Relaxed structures from a DFT study of the C54 TiSi2(001) / about 5 Å of melt-quenched TiN / C54 TiSi2(001) junction

They can include metastable forms and reference structures, such as a clean host or a free molecule. Learned potentials proposed many of the starting structures, and made any amorphous part.

One of the parted halves (N16Si40Ti38), relaxed in r2SCAN with the first 24 atoms held:
94
Lattice="9.515 0 0 4.7149 8.2647 0 0 0 38" pbc="T T F"
Si 2.391 1.254 28.899
Si 7.149 1.254 28.899
Si 4.703 2.597 28.899
Si 9.461 2.597 28.899
Ti 2.347 3.992 28.899
Ti 7.105 3.992 28.899
Si 4.748 5.386 28.899
Si 9.506 5.386 28.899
Si 7.061 6.729 28.899
Si 11.818 6.729 28.899
Ti 4.705 8.124 28.899
Ti 9.462 8.124 28.899
Si 3.525 0.531 31.03
Si 8.282 0.531 31.03
Ti 1.168 1.925 31.03
Ti 5.926 1.925 31.03
Si 3.57 3.32 31.03
Si 8.327 3.32 31.03
Si 5.882 4.663 31.03
Si 10.64 4.663 31.03
Ti 3.526 6.058 31.03
Ti 8.283 6.058 31.03
Si 5.927 7.452 31.03
Si 10.685 7.452 31.03
N 5.372 1.118 16.996
N 8.105 6.582 17.016
N 1.602 1.753 17.115
Ti 9.175 1.836 17.218
Ti 3.614 1.983 17.309
N 12.901 5.997 17.356
Ti 4.622 4.542 17.547
Ti 6.877 8.001 17.504
Ti 9.582 7.637 17.661
Ti 7.941 4.711 17.762
Ti 6.436 2.036 18.271
Ti 13.618 7.475 18.274
N 3.318 3.57 18.593
N 6.233 4.262 18.601
N 8.042 0.894 18.678
Ti 10.921 3.034 18.725
N 3.535 0.519 18.797
N 5.878 7.296 18.902
N 8.822 3.492 19.039
Ti 12.054 5.503 19.035
N 10.538 6.831 19.211
Ti 9.441 5.259 19.995
N 5.787 1.705 20.229
Ti 9.081 1.904 20.209
Ti 3.761 2.388 20.228
Ti 5.571 5.813 20.169
N 13.19 6.575 20.221
N 1.598 1.937 20.33
Ti 11.851 8.138 20.304
Ti 6.883 8.234 20.339
Ti 6.95 3.593 20.403
Ti 9.359 8.043 20.431
N 7.96 6.37 20.457
N 4.597 4.031 21.424
Si 10.656 4.746 22.313
Ti 3.524 6.076 22.258
Si 8.401 0.61 22.44
Ti 1.297 1.945 22.421
Ti 5.959 1.875 22.376
Si 8.457 3.249 22.422
Ti 8.162 6.077 22.425
Si 10.687 7.372 22.508
Si 5.782 7.463 22.519
Si 3.551 0.564 22.555
Si 3.315 3.488 22.629
Si 5.983 4.56 22.57
Si 1.128 0.525 24.626
Si 5.904 0.508 24.584
Ti 3.534 1.938 24.648
Ti 8.301 1.918 24.641
Si 5.928 3.247 24.621
Si 10.705 3.362 24.598
Si 8.253 4.631 24.584
Si 3.535 4.746 24.634
Ti 5.907 6.047 24.631
Ti 10.657 6.047 24.629
Si 8.3 7.447 24.641
Si 13.068 7.465 24.564
Si 2.295 2.608 26.749
Ti 9.477 3.995 26.747
Si 7.147 5.382 26.748
Si 4.664 6.725 26.745
Ti 11.838 8.122 26.749
Si 4.783 1.252 26.753
Si 9.533 1.263 26.756
Si 7.072 2.588 26.765
Ti 4.729 3.988 26.752
Si 11.882 5.394 26.764
Si 9.423 6.725 26.756
Ti 7.079 8.125 26.761

One of the parted halves (N16Si40Ti38, net moment 0.8 μB), relaxed in r2SCAN with the first 24 atoms held:
94
Lattice="9.515 0 0 4.7149 8.2647 0 0 0 38" pbc="T T F"
Si 2.391 1.254 28.899
Si 7.149 1.254 28.899
Si 4.703 2.597 28.899
Si 9.461 2.597 28.899
Ti 2.347 3.992 28.899
Ti 7.105 3.992 28.899
Si 4.748 5.386 28.899
Si 9.506 5.386 28.899
Si 7.061 6.729 28.899
Si 11.818 6.729 28.899
Ti 4.705 8.124 28.899
Ti 9.462 8.124 28.899
Si 3.525 0.531 31.03
Si 8.282 0.531 31.03
Ti 1.168 1.925 31.03
Ti 5.926 1.925 31.03
Si 3.57 3.32 31.03
Si 8.327 3.32 31.03
Si 5.882 4.663 31.03
Si 10.64 4.663 31.03
Ti 3.526 6.058 31.03
Ti 8.283 6.058 31.03
Si 5.927 7.452 31.03
Si 10.685 7.452 31.03
N 5.38 1.131 17
N 8.115 6.589 17.013
N 1.612 1.754 17.12
Ti 9.178 1.852 17.222
Ti 3.614 1.98 17.32
N 3.443 6.002 17.354
Ti 4.634 4.529 17.495
Ti 6.882 8.004 17.502
Ti 9.589 7.648 17.657
Ti 7.936 4.725 17.764
Ti 6.443 2.047 18.281
Ti 13.632 7.496 18.284
N 3.331 3.572 18.58
N 6.222 4.285 18.608
N 8.047 0.906 18.686
Ti 10.926 3.042 18.719
N 3.539 0.522 18.798
N 5.887 7.301 18.905
N 8.821 3.504 19.042
Ti 12.073 5.507 19.023
N 10.552 6.836 19.2
Ti 9.456 5.267 19.992
N 5.794 1.713 20.231
Ti 9.083 1.921 20.217
Ti 3.768 2.396 20.226
Ti 5.603 5.834 20.2
N 13.206 6.57 20.215
N 1.6 1.948 20.327
Ti 11.857 8.14 20.304
Ti 6.887 8.246 20.341
Ti 6.954 3.61 20.408
Ti 9.364 8.047 20.428
N 7.963 6.367 20.451
N 4.607 4.039 21.425
Si 10.662 4.747 22.312
Ti 3.53 6.076 22.255
Si 8.406 0.611 22.44
Ti 1.303 1.948 22.424
Ti 5.968 1.876 22.374
Si 8.462 3.253 22.427
Ti 8.168 6.08 22.423
Si 10.692 7.369 22.503
Si 5.788 7.465 22.518
Si 3.558 0.567 22.553
Si 3.324 3.49 22.628
Si 5.99 4.564 22.578
Si 1.13 0.528 24.628
Si 5.907 0.509 24.583
Ti 3.536 1.94 24.647
Ti 8.303 1.919 24.642
Si 5.93 3.247 24.623
Si 10.708 3.364 24.599
Si 8.255 4.634 24.585
Si 3.538 4.748 24.634
Ti 10.659 6.049 24.627
Ti 5.909 6.05 24.635
Si 8.302 7.449 24.64
Si 13.071 7.466 24.563
Si 2.297 2.608 26.749
Ti 9.479 3.996 26.747
Si 7.148 5.382 26.749
Si 4.665 6.726 26.747
Ti 11.839 8.122 26.749
Si 4.785 1.252 26.752
Si 9.535 1.262 26.757
Si 7.074 2.588 26.766
Ti 4.73 3.989 26.752
Si 11.883 5.394 26.764
Si 9.424 6.725 26.756
Ti 7.081 8.125 26.761
